Relaxed structures: amorphous Ge16Te64S20

A learned potential made each cell by melting and quenching, and DFT then relaxed it at 0 K.

A cell of the glass, with its volume free (16 Ge, 20 S and 64 Te atoms), relaxed in r2SCAN+rVV10:
100
Lattice="14.8511 0 0 0 14.8511 0 0 0 14.8511" pbc="T T T"
Te 1.973 11.648 0.164
Te 14.581 0.547 0.276
Te 2.199 3.325 0.363
Te 7.215 6.629 0.707
Te 8.17 10.817 0.666
Te 3.44 5.704 0.893
Te 5.358 8.588 0.919
Te 6.281 3.226 1.234
Ge 6.135 0.618 1.441
Te 1.565 7.752 1.403
Te 14.645 10.333 1.397
Te 11.941 1.021 1.747
Te 13.657 4.275 1.664
Te 10.468 11.919 1.925
S 4.05 14.76 1.96
Te 10.814 5.994 2.575
Te 8.604 3.285 2.783
Ge 14.667 6.44 2.82
Te 8.655 7.81 3.143
Te 13.612 12.36 3.057
S 2.584 11.939 3.331
Te 7.813 14.767 3.304
Te 12.657 7.937 3.543
Ge 4.361 13.31 3.637
Te 1.375 1.116 3.673
Te 6.691 12.18 3.716
Te 5.77 9.059 3.786
Ge 0.971 13.357 4.054
Te 12.369 0.307 4.344
Te 11.747 3.176 4.32
Te 10.02 10.584 4.299
Te 3.844 3.296 4.541
Te 4.603 6.161 4.457
S 0.793 5.516 4.627
S 0.778 9.141 5.127
S 4.112 14.494 5.517
Te 7.621 4.012 5.83
Te 8.885 7.195 6.017
Te 10.497 12.934 5.968
Te 8.913 1.548 6.146
Te 0.333 1.75 6.119
Ge 1.221 7.154 6.092
Te 7.412 9.488 6.307
S 3.686 10.892 6.483
Te 0.3 12.915 6.596
Ge 1.48 10.604 6.687
Te 11.933 4.465 6.825
Te 3.716 6.973 6.91
Te 2.598 3.268 6.974
S 12.755 9.726 7.168
Ge 4.012 13.019 7.2
S 14.653 6.68 7.795
S 12.012 0.51 7.943
Te 5.195 1.833 8.001
S 9.79 11.81 8.033
Te 6.306 12.533 8.299
Te 7.865 0.677 8.461
Te 7.046 4.541 8.622
Ge 14.18 8.697 8.584
Ge 12.245 2.661 8.662
Ge 11.667 10.885 8.743
S 1.269 9.802 8.78
Te 2.254 13.988 8.876
Te 9.055 6.455 9.043
Te 7.12 8.48 9.5
Te 14.662 2.899 9.602
S 13.274 12.24 9.603
Te 4.786 10.66 9.809
S 10.489 3.344 9.888
Ge 12.548 14.338 9.865
Te 4.288 0.585 10.312
Te 4.093 5.705 10.319
S 10.92 9.421 10.262
Ge 12.921 8.455 10.718
S 12.538 6.258 10.84
S 10.563 14.28 10.986
Te 14.58 0.544 11.143
Te 7.854 12.516 11.554
Te 1.86 6.69 11.651
Ge 10.192 2.981 12.094
Te 7.705 2.168 12.188
Te 7.229 7.954 12.201
Te 5.183 11.99 12.225
Te 3.406 8.879 12.344
Te 1.742 11.133 12.293
Te 5.891 5.503 12.453
Te 2.996 2.588 12.571
Ge 11.984 5.96 13.026
Te 13.76 9.396 13.008
Ge 11.321 14.721 13.046
S 9.964 4.968 13.128
Te 9.448 10.488 13.125
S 11.859 2.04 13.227
Ge 7.915 14.644 13.181
Te 2.306 0.067 13.521
Te 13.392 13.319 13.722
Te 14.237 4.908 13.871
Te 11.508 8.273 14.226
S 6.037 14.316 14.306
S 9.671 14.353 14.521

A cell of the glass, with its volume free (16 Ge, 20 S and 64 Te atoms), relaxed in r2SCAN+rVV10:
100
Lattice="14.8287 0 0 0 14.8287 0 0 0 14.8287" pbc="T T T"
Te 6.415 1.083 0.184
S 0.065 1.206 0.422
Te 9.724 1.559 0.67
Te 1.846 9.629 0.899
Te 2.653 12.241 0.874
Te 5.07 4.775 1.178
Te 5.647 7.403 1.348
Te 8.491 11.885 1.295
Ge 0.473 3.279 1.376
Te 13.321 11.015 1.386
Te 12.666 13.671 1.64
Te 9.377 7.945 1.862
Te 12.949 3.945 2.316
Te 9.45 3.88 2.393
Te 13.065 6.669 2.363
Te 6.177 14.663 2.617
Te 2.435 2.434 2.897
S 1.971 6.495 3.14
Ge 3.439 4.801 3.174
Te 10.336 13.463 3.251
Te 7.838 9.905 3.474
Te 3.987 12.084 3.663
Te 1.774 13.779 3.848
Te 13.914 0.987 4.023
Te 5.849 1.985 4.299
Te 7.82 5.826 4.297
Te 0.377 9.722 4.261
Te 8.735 1.734 4.744
Te 11.417 9.952 5.005
Te 11.828 6.694 5.109
Ge 2.717 6.86 5.245
Ge 2.701 10.362 5.249
S 4.177 5.131 5.279
Te 11.488 0.34 5.517
S 4.079 8.604 5.508
Te 8.16 12.366 5.514
Te 14.696 3.035 5.827
Te 12.059 3.924 6.032
Ge 13.659 10.49 6.206
Te 2.595 0.233 6.282
Te 8.272 7.802 6.302
Te 5.119 14.109 6.347
S 13.998 12.722 6.364
Te 8.568 3.987 6.496
Te 0.605 6.543 6.743
Te 8.771 14.707 7.116
S 2.468 11.384 7.242
Te 9.908 10.845 7.363
Te 4.786 11.636 7.743
Te 5.237 3.123 8.038
Te 11.875 6.23 7.961
Ge 13.792 9.626 8.53
Ge 13.779 13.156 8.518
Te 7.721 6.343 8.619
S 1.686 3.65 8.868
Te 1.028 8.105 8.947
Te 9.507 2.465 9.039
S 11.889 14.254 9.101
Te 11.44 8.84 9.315
S 0.375 14.721 9.255
S 3.902 6.554 9.398
Te 8.237 12.423 9.576
Ge 3.671 4.318 9.749
S 13.095 2.884 9.792
Te 6.187 1.333 9.877
S 14.118 11.414 9.863
Te 3.581 0.301 9.975
Ge 13.339 0.701 10.206
Te 9.85 5.047 10.212
Ge 0.259 3.605 10.539
Te 6.154 9.414 10.452
Te 2.435 10.946 11.148
Ge 4.871 7.277 11.32
S 0.049 5.658 11.389
Te 9.145 0.528 11.52
Te 10.004 11.464 11.492
S 1.089 2.164 12.024
Ge 4.855 10.961 12.111
Te 4.033 3.783 12.235
Te 6.342 5.336 12.24
S 12.99 0.128 12.353
Te 8.904 7.422 12.421
S 5.678 13.024 12.369
Ge 3.783 14.266 12.39
S 3.135 7.566 12.738
Te 14.409 8.921 12.712
Te 1.568 12.896 12.865
Te 8.972 2.903 13.118
Ge 14.107 1.798 13.279
S 12.685 3.498 13.397
Te 12.962 11.102 13.425
Ge 14.156 5.163 13.456
Te 9.717 13.404 13.599
Te 12.563 7.164 13.996
S 5.386 10.224 14.145
Te 9.383 9.544 14.304
Te 3.635 0.835 14.578
Ge 3.959 8.569 14.57
S 1.171 4.81 14.689
Te 9.53 5.676 14.722

A cell of the glass, with its volume free (16 Ge, 20 S and 64 Te atoms), relaxed in r2SCAN+rVV10:
100
Lattice="14.9856 0 0 0 14.9856 0 0 0 14.9856" pbc="T T T"
Te 8.779 10.032 0.003
Ge 3.109 10.786 0.117
Ge 12.966 6.361 0.158
Te 11.801 2.487 0.369
S 3 8.57 0.409
Te 3.731 14.94 0.66
Te 7.945 2.204 0.841
S 14.196 10.163 1.132
Te 11.281 13.202 1.089
Te 4.84 4.867 1.187
S 14.809 13.715 1.348
S 14.823 6.61 1.378
S 11.296 5.493 1.452
Ge 6.628 11.479 1.458
Te 14.312 2.573 1.559
Te 8.218 7.733 1.644
S 2.59 11.446 2.227
Ge 0.391 11.745 2.189
Te 2.91 1.99 2.49
Te 7.271 4.243 2.454
Ge 14.311 8.427 2.551
Te 5.986 9.056 2.636
Te 6.93 14.797 2.731
Te 10.146 11.396 2.885
Te 3.653 6.185 3.262
Ge 11.855 6.124 3.534
S 12.32 8.318 3.573
Te 5.09 12.927 3.807
Ge 13.36 2.881 3.957
S 1.04 8.487 3.981
Te 10.92 1.933 4.246
S 14.619 11.94 4.29
Te 1.895 0.216 4.401
Te 2.033 4.359 4.495
S 13.526 5.063 4.572
Te 12.182 14.457 4.664
Te 6.801 1.731 4.787
Te 9.666 5.666 4.84
Te 9.725 13.213 4.978
Te 7.65 9.739 5.081
Ge 0.58 10.205 5.324
Te 0.057 1.801 5.746
Te 6.615 7.123 5.924
S 2.522 10.963 6.126
Te 6.463 12.505 6.218
Te 5.858 4.268 6.755
Te 5.595 0.162 6.869
S 14.135 9.519 6.874
Te 3.24 3.597 6.961
Te 9.739 10.156 7.23
Te 11.04 6.24 7.255
S 2.795 7.47 7.303
Te 12.232 2.232 7.507
Te 14.665 13.397 7.833
Ge 4.995 7.578 7.91
Ge 2.808 9.621 7.906
Te 10.514 13.801 8.105
Te 14.76 5.424 8.302
S 4.954 9.763 8.527
Te 9.572 2.376 8.63
Ge 14.629 10.928 8.575
Te 9.35 7.817 8.708
Te 8.461 12.122 9.019
Te 3.838 13.448 9.03
Te 14.02 3.021 9.45
S 1.469 10.137 9.614
Te 6.404 1.749 9.722
Te 2.474 0.929 9.776
Te 5.631 5.909 9.812
Te 13.277 7.219 9.837
Te 12.68 10.452 10.259
Te 9.939 4.534 10.356
Te 10.749 0.207 10.511
Te 14.907 14.363 10.476
Te 1.816 5.234 10.733
Te 7.478 14.369 11.03
S 7.313 9.283 11.187
Te 5.068 12.859 11.33
Te 12.451 12.951 11.534
Ge 5.622 7.808 11.576
S 3.722 8.983 11.789
Ge 14.79 6.454 11.859
Te 6.341 3.088 12.205
Te 3.298 1.126 12.396
Te 9.067 3.194 12.654
Te 8.914 12.136 12.702
Te 10.231 6.827 12.841
S 0.47 8.302 12.943
Ge 8.13 8.368 13.093
Te 0.399 0.962 13.291
Te 13.457 4.655 13.263
Te 2.997 5.252 13.322
Ge 2.621 7.794 13.334
Te 1.597 11.88 13.286
S 6.4 7.022 13.539
Te 12.516 0.294 13.802
Te 12.138 8.508 13.905
S 5.132 11.541 14.646
Te 9.103 14.082 14.646
Ge 1.42 14.03 14.759

A cell of the glass, with its volume free (16 Ge, 20 S and 64 Te atoms), relaxed in r2SCAN+rVV10:
100
Lattice="14.9681 0 0 0 14.9681 0 0 0 14.9681" pbc="T T T"
Te 2.895 4.771 0.028
Te 11.869 11.273 0.173
Te 4.405 11.202 0.485
Te 0.225 1.382 0.642
Te 1.669 11.73 0.721
Te 3.616 8.584 0.819
Te 12.641 5.781 0.934
Te 6.667 7.392 1.119
Te 9.374 6.458 1.405
Te 9.432 10.841 1.528
Te 3.849 2.853 1.716
Te 13.178 13.253 1.692
Te 13.808 9.237 1.886
Te 10.591 0.495 2.228
Te 8.578 2.366 2.845
Te 6.454 14.349 2.759
Ge 1.017 0.707 2.935
S 2.709 14.221 2.985
S 14.9 4.126 3.067
Te 10.073 8.594 3.076
Te 3.513 6.115 3.418
Ge 13.654 11.346 3.416
Te 0.841 8.012 3.485
Te 6.013 4.767 3.557
Te 6.817 8.887 3.825
Te 10.294 4.193 4.009
Te 1.851 3.011 4.092
S 14.165 14.932 4.088
Ge 14.67 5.908 4.49
Te 4.075 8.66 4.451
S 0.631 11.588 4.526
Te 8.137 12.82 4.473
S 11.845 11.221 4.747
Te 5.523 1.09 4.76
S 12.502 6.424 4.776
Ge 3.683 14.257 5.039
S 4.185 12.063 5.189
Te 11.019 14.895 5.384
Ge 0.186 13.533 5.566
Te 6.987 6.189 5.71
S 13.622 2.615 6.315
Te 7.496 10.287 6.418
S 0.732 5.521 6.461
Te 9.935 3.904 6.693
Te 8.421 14.308 6.723
Te 1.959 0.009 6.812
Ge 12.537 7.341 6.849
Ge 12.787 11.139 6.77
Ge 11.555 1.903 6.922
S 10.414 8.108 6.947
Ge 5.367 11.779 7.107
Te 3.971 2.898 7.163
Te 14.374 9.149 7.223
S 13.789 13.084 7.261
Te 6.561 3.804 7.456
Ge 14.178 4.321 7.644
S 6.025 13.673 7.917
S 11.119 11.477 8.196
Te 6.782 8.142 8.298
S 12.618 5.719 8.401
S 2.032 11.501 8.439
Te 4.046 10.114 8.683
Ge 10.531 9.405 8.791
Te 2.807 5.248 9.015
Te 11.437 0.762 9.264
Te 6.841 5.322 9.776
Te 0.232 3.365 9.852
Te 1.425 7.494 10.102
S 12.018 8.356 10.083
Te 8.37 9.817 10.171
Ge 1.93 12.847 10.213
S 3.28 14.66 10.257
Te 14.398 13.452 10.443
Te 12.487 2.888 10.66
Te 4.233 4.416 11.305
Te 10.237 11.63 11.71
Te 6.471 1.124 11.795
Te 14.713 6.114 11.829
S 5.918 12.359 11.766
Ge 11.906 9.652 11.921
Ge 7.903 13.592 11.864
Te 10.344 6.138 12.042
S 2.527 11.686 12.027
Ge 4.665 14.166 11.953
Te 5.855 7.923 12.22
Te 14.36 10.45 12.36
Te 2.282 3.051 12.929
Te 14.815 14.664 12.96
Te 3.082 7.981 13.119
Ge 1.905 13.196 13.594
Te 9.526 4.092 13.668
Te 6.536 4.609 13.75
Te 0.002 8.104 13.792
Te 11.133 8.014 13.903
S 3.733 14.465 13.969
Te 12.593 3.81 14.088
Te 7.161 9.398 14.154
Te 10.331 0.337 14.373
Te 6.458 1.967 14.499
Te 8.171 13.6 14.57

A cell of the glass, with its volume free (16 Ge, 20 S and 64 Te atoms), relaxed in r2SCAN+rVV10:
100
Lattice="14.844 0 0 0 14.844 0 0 0 14.844" pbc="T T T"
Te 1.174 5.851 0.365
Te 7.966 8.091 0.371
Te 1.573 8.643 0.38
Te 7.656 14.637 0.425
Te 5.285 8.478 0.649
Te 1.546 0.888 0.776
Te 12.811 6.677 0.827
Te 4.341 0.771 0.998
Te 11.336 12.141 1.15
Te 4.854 4.338 1.518
Ge 10.647 3.292 1.761
S 9.43 5.177 1.885
S 12.825 3.604 2.196
Te 1.528 11.154 2.206
Te 7.69 11.636 2.243
Te 4.848 11.522 2.465
Te 4.814 6.843 2.88
Te 13.481 14.337 2.998
S 9.949 1.637 3.111
Te 11.589 7.481 3.289
Te 13.577 9.403 3.601
Te 1.345 14.444 3.642
Ge 13.445 2.011 3.673
S 6.896 3.474 3.836
Te 4.339 1.068 3.859
Te 1.091 2.738 3.936
Ge 8.448 5.064 3.905
Ge 5.139 13.455 4.333
Te 7.773 13.545 4.316
Te 0.142 5.409 4.371
Te 7.576 7.423 4.532
Te 2.152 9.243 4.573
Te 11.002 12.115 4.824
Te 4.837 9.798 5.039
Ge 10.375 2.494 5.165
S 10.098 4.694 5.372
Te 2.519 5.972 5.571
S 12.521 2.212 5.721
Te 9.946 8.133 6.072
Te 8.886 10.704 6.115
Ge 0.82 11.255 6.102
Te 6.565 3.162 6.317
S 4.25 12.915 6.327
Te 13.676 9.345 6.404
Ge 3.589 0.241 6.774
Te 8.738 1.279 6.818
Te 12.469 12.25 7.12
Te 2.96 3.445 7.159
Te 5.65 6.13 7.35
Te 0.98 14.666 7.533
Te 4.496 8.685 7.816
S 13.863 5.849 7.877
S 1.944 10.985 8.136
Ge 0.753 7.425 8.316
Te 11.198 14.626 8.303
Te 0.745 2.364 8.512
Te 6.897 9.862 8.453
S 7.461 13.562 8.632
S 4.487 0.715 8.884
Te 11.047 3.631 9.006
Ge 3.965 5.031 9.099
Te 6.924 2.749 9.431
Te 8.667 4.995 9.621
Ge 12.538 5.723 9.609
S 14.139 8.818 9.605
Ge 0.491 10.678 9.791
Ge 9.392 13.411 9.802
Ge 5.631 13.957 9.887
Te 10.699 7.587 9.982
Te 10.19 10.942 10.019
S 14.007 12.431 10.002
S 4.397 12.13 10.097
Te 1.985 6.002 10.458
S 5.144 3.856 10.645
Te 7.262 8.153 10.857
Te 12.431 1.618 11.027
Te 1.5 14.489 11.362
Te 4.693 8.735 11.712
S 1.672 10.347 11.697
Te 12.244 11.466 11.742
S 9.448 14.465 11.766
S 5.865 0.088 11.87
Te 13.772 6.006 11.948
Ge 5.114 11.288 12.045
S 7.29 11.564 12.525
Te 10.802 6.689 12.63
Ge 1.903 12.303 12.788
Ge 7.542 13.786 12.773
Te 13.786 3.275 12.901
Te 2.758 1.428 13.045
Te 13.576 0.051 13.187
Te 7.914 6.228 13.154
S 3.926 12.148 13.752
Te 10.401 2.866 14.03
Te 3.59 5.095 14.041
Te 10.709 10.214 14.121
Te 7.67 2.461 14.417
Te 13.533 9.16 14.694
Te 0.176 12.288 14.76
Te 11.173 14.68 14.792

A cell of the glass, with its volume free (16 Ge, 20 S and 64 Te atoms), relaxed in r2SCAN+rVV10:
100
Lattice="14.9505 0 0 0 14.9505 0 0 0 14.9505" pbc="T T T"
Te 7.921 0.171 0.022
S 1.258 10.186 0.016
Te 9.232 9.571 0.088
Te 12.915 12.401 0.051
Te 3.781 13.525 0.126
Ge 13.363 6.789 0.509
Ge 14.067 10.095 0.518
Te 6.91 8.159 0.704
Te 11.569 3.056 1.043
Te 14.939 0.995 1.12
Ge 10.393 5.419 1.182
Te 4.986 11.312 1.201
Te 8.632 12.048 1.247
S 0.48 6.767 1.321
Ge 3.288 3.713 1.527
Ge 6.154 2.93 1.72
S 4.244 1.709 1.773
S 5.134 4.96 1.818
S 11.892 6.74 2.181
Te 11.236 12.291 2.279
Te 9.801 1.218 2.432
Te 1.16 13.784 2.57
S 13.817 9.709 2.741
S 8.795 5.263 2.752
Ge 8.047 7.382 2.921
Ge 0.376 8.086 3.129
S 2.527 8.717 3.119
Ge 0.453 2.527 3.152
S 1.877 4.274 3.152
S 9.57 8.912 3.611
Te 5.699 12.331 3.668
Te 7.605 2.154 3.818
S 6.3 7.364 4.32
Te 13.365 3.571 4.418
Te 14.147 12.766 4.395
Te 11.951 1.237 4.801
S 14.472 6.879 4.842
Te 3.181 12.489 4.803
Te 1.621 0.976 4.902
Ge 2.733 9.937 5.015
Te 6 5.121 5.096
Te 9.004 12.29 5.16
Ge 9.998 8.307 5.733
Te 10.663 5.798 5.917
S 0.703 9.945 5.927
Te 2.953 6.491 6.461
Te 12.05 9.73 6.459
Te 13.954 14.731 6.477
Te 4.823 1.032 6.589
Ge 0.713 7.783 6.572
Te 9.327 14.596 6.558
Te 1.045 3.118 6.743
Te 4.354 8.912 6.797
S 8.199 8.602 7.015
Te 7.825 4.823 7.24
Ge 8.181 10.845 7.229
Te 5.79 11.658 7.687
Te 11.834 13.478 7.881
Te 2.789 1.835 8.493
Ge 11.258 6.009 8.513
Te 13.393 2.358 8.678
Te 1.936 13.73 8.66
Te 5.515 4.3 8.765
Te 6.135 14.937 8.77
Te 14.491 8.13 8.927
Ge 11.141 9.814 8.893
Te 13.753 5.329 8.953
S 9.422 11.272 9.079
Te 1.155 11.093 9.363
Ge 13.703 12.235 9.521
S 10.524 7.787 9.699
Te 5.653 7.94 9.679
Te 9.595 4.484 9.896
Te 10.95 2.012 10.115
Te 2.113 4.838 10.11
Te 6.426 2.384 10.442
S 12.536 10.489 10.492
Te 5.148 10.553 10.52
Te 3.664 14.038 10.797
Te 0.739 2.389 10.996
Te 1.568 7.319 11.105
Te 8.345 14.235 11.184
Te 13.924 14.11 11.426
Te 7.287 6.951 11.692
Te 8.984 10.199 12.3
Te 10.21 12.667 12.415
Te 0.978 10.598 12.505
Ge 11.598 5.131 12.674
Te 2.899 1.758 12.768
Te 5.327 5.374 12.803
Te 1.321 13.379 12.848
Te 11.169 2.396 13.013
Te 6.143 14.013 13.062
Te 4.961 9.625 13.244
Te 3.477 7.337 13.665
S 9.897 6.08 14.091
Te 2.152 4.092 14.183
S 12.985 8.577 14.172
S 13.305 4.848 14.376
Te 7.489 2.849 14.47
